Relaxed structures: La4CuO7

A uniaxial stress strained La4CuO7 along [100]. Positive strain is tensile. Indices refer to the conventional cell of the ordered crystal (C2/m). The atoms and the rest of the lattice relaxed, so that the only stress is the imposed one.

La4CuO7 (C2/m), relaxed in PBEsol (VASP):
{"group": "C2/m", "cell": {"a": 13.214, "b": 4.024, "c": 9.106, "beta": 133.0}, "sites": [["Cu", "2a", 0, 0, 0], ["La", "4i", 0.0826, 0.5, 0.3818], ["La", "4i", 0.2451, 0.5, 0.1515], ["O", "2b", 0, 0.5, 0], ["O", "4i", 0.0829, 0, 0.8931], ["O", "4i", 0.1334, 0.5, 0.7003], ["O", "4i", 0.2043, 0, 0.555]]}

La4CuO7 (C2/m), -1.6% uniaxial strain along [100], relaxed in r2SCAN (VASP):
{"group": "C2/m", "cell": {"a": 13.13, "b": 4.079, "c": 9.175, "beta": 132.51}, "sites": [["Cu", "2a", 0, 0, 0], ["La", "4i", 0.0827, 0.5, 0.3822], ["La", "4i", 0.2466, 0.5, 0.1539], ["O", "2b", 0, 0.5, 0], ["O", "4i", 0.0836, 0, 0.8938], ["O", "4i", 0.1342, 0.5, 0.7003], ["O", "4i", 0.202, 0, 0.5528]]}

La4CuO7 (C2/m), -1.6% uniaxial strain along [100], relaxed in PBEsol (VASP):
{"group": "C2/m", "cell": {"a": 13.002, "b": 4.053, "c": 9.079, "beta": 132.43}, "sites": [["Cu", "2a", 0, 0, 0], ["La", "4i", 0.0828, 0.5, 0.3822], ["La", "4i", 0.2467, 0.5, 0.1535], ["O", "2b", 0, 0.5, 0], ["O", "4i", 0.084, 0, 0.8931], ["O", "4i", 0.1344, 0.5, 0.6994], ["O", "4i", 0.2019, 0, 0.5521]]}

La4CuO7 (C2/m), -0.8% uniaxial strain along [100], relaxed in r2SCAN (VASP):
{"group": "C2/m", "cell": {"a": 13.237, "b": 4.064, "c": 9.189, "beta": 132.8}, "sites": [["Cu", "2a", 0, 0, 0], ["La", "4i", 0.0826, 0.5, 0.382], ["La", "4i", 0.2458, 0.5, 0.1529], ["O", "2b", 0, 0.5, 0], ["O", "4i", 0.0831, 0, 0.8939], ["O", "4i", 0.1337, 0.5, 0.7008], ["O", "4i", 0.2032, 0, 0.5543]]}

La4CuO7 (C2/m), -0.8% uniaxial strain along [100], relaxed in PBEsol (VASP):
{"group": "C2/m", "cell": {"a": 13.108, "b": 4.038, "c": 9.091, "beta": 132.71}, "sites": [["Cu", "2a", 0, 0, 0], ["La", "4i", 0.0827, 0.5, 0.382], ["La", "4i", 0.2459, 0.5, 0.1525], ["O", "2b", 0, 0.5, 0], ["O", "4i", 0.0835, 0, 0.8931], ["O", "4i", 0.1339, 0.5, 0.6998], ["O", "4i", 0.2031, 0, 0.5537]]}

La4CuO7 (C2/m), +0.8% uniaxial strain along [100], relaxed in r2SCAN (VASP):
{"group": "C2/m", "cell": {"a": 13.432, "b": 4.035, "c": 9.223, "beta": 133.28}, "sites": [["Cu", "2a", 0, 0, 0], ["La", "4i", 0.0823, 0.5, 0.7832], ["La", "4i", 0.2441, 0.5, 0.3371], ["O", "2b", 0, 0.5, 0], ["O", "4i", 0.082, 0, 0.2701], ["O", "4i", 0.1329, 0.5, 0.5638], ["O", "4i", 0.2053, 0, 0.8538]]}

La4CuO7 (C2/m), +0.8% uniaxial strain along [100], relaxed in PBEsol (VASP):
{"group": "C2/m", "cell": {"a": 13.307, "b": 4.01, "c": 9.123, "beta": 133.22}, "sites": [["Cu", "2a", 0, 0, 0], ["La", "4i", 0.0825, 0.5, 0.7834], ["La", "4i", 0.2442, 0.5, 0.3379], ["O", "2b", 0, 0.5, 0], ["O", "4i", 0.0823, 0, 0.2716], ["O", "4i", 0.133, 0.5, 0.5651], ["O", "4i", 0.2053, 0, 0.8543]]}

La4CuO7 (C2/m), +1.6% uniaxial strain along [100], relaxed in r2SCAN (VASP):
{"group": "C2/m", "cell": {"a": 13.399, "b": 4.022, "c": 9.242, "beta": 132.93}, "sites": [["Cu", "2a", 0, 0, 0], ["La", "4i", 0.0822, 0.5, 0.7832], ["La", "4i", 0.2432, 0.5, 0.3363], ["O", "2b", 0, 0.5, 0], ["O", "4i", 0.0813, 0, 0.2688], ["O", "4i", 0.1326, 0.5, 0.5626], ["O", "4i", 0.2061, 0, 0.8544]]}

La4CuO7 (C2/m), +1.6% uniaxial strain along [100], relaxed in PBEsol (VASP):
{"group": "C2/m", "cell": {"a": 13.272, "b": 3.996, "c": 9.14, "beta": 132.86}, "sites": [["Cu", "2a", 0, 0, 0], ["La", "4i", 0.0824, 0.5, 0.7834], ["La", "4i", 0.2434, 0.5, 0.3371], ["O", "2b", 0, 0.5, 0], ["O", "4i", 0.0817, 0, 0.2704], ["O", "4i", 0.1327, 0.5, 0.5638], ["O", "4i", 0.2063, 0, 0.855]]}

La4CuO7 (C2/m), +1.6% uniaxial strain along [100], other dimensions held, relaxed in r2SCAN (VASP):
{"group": "C2/m", "cell": {"a": 13.469, "b": 4.05, "c": 9.274, "beta": 133.14}, "sites": [["Cu", "2a", 0, 0, 0], ["La", "4i", 0.0824, 0.5, 0.7827], ["La", "4i", 0.2436, 0.5, 0.3362], ["O", "2b", 0, 0.5, 0], ["O", "4i", 0.082, 0, 0.2691], ["O", "4i", 0.1327, 0.5, 0.5631], ["O", "4i", 0.2054, 0, 0.8537]]}

La4CuO7 (C2/m), +1.6% uniaxial strain along [100], other dimensions held, relaxed in PBEsol (VASP):
{"group": "C2/m", "cell": {"a": 13.345, "b": 4.024, "c": 9.174, "beta": 133.08}, "sites": [["Cu", "2a", 0, 0, 0], ["La", "4i", 0.0826, 0.5, 0.783], ["La", "4i", 0.2439, 0.5, 0.337], ["O", "2b", 0, 0.5, 0], ["O", "4i", 0.0825, 0, 0.2708], ["O", "4i", 0.1328, 0.5, 0.5645], ["O", "4i", 0.2054, 0, 0.8543]]}
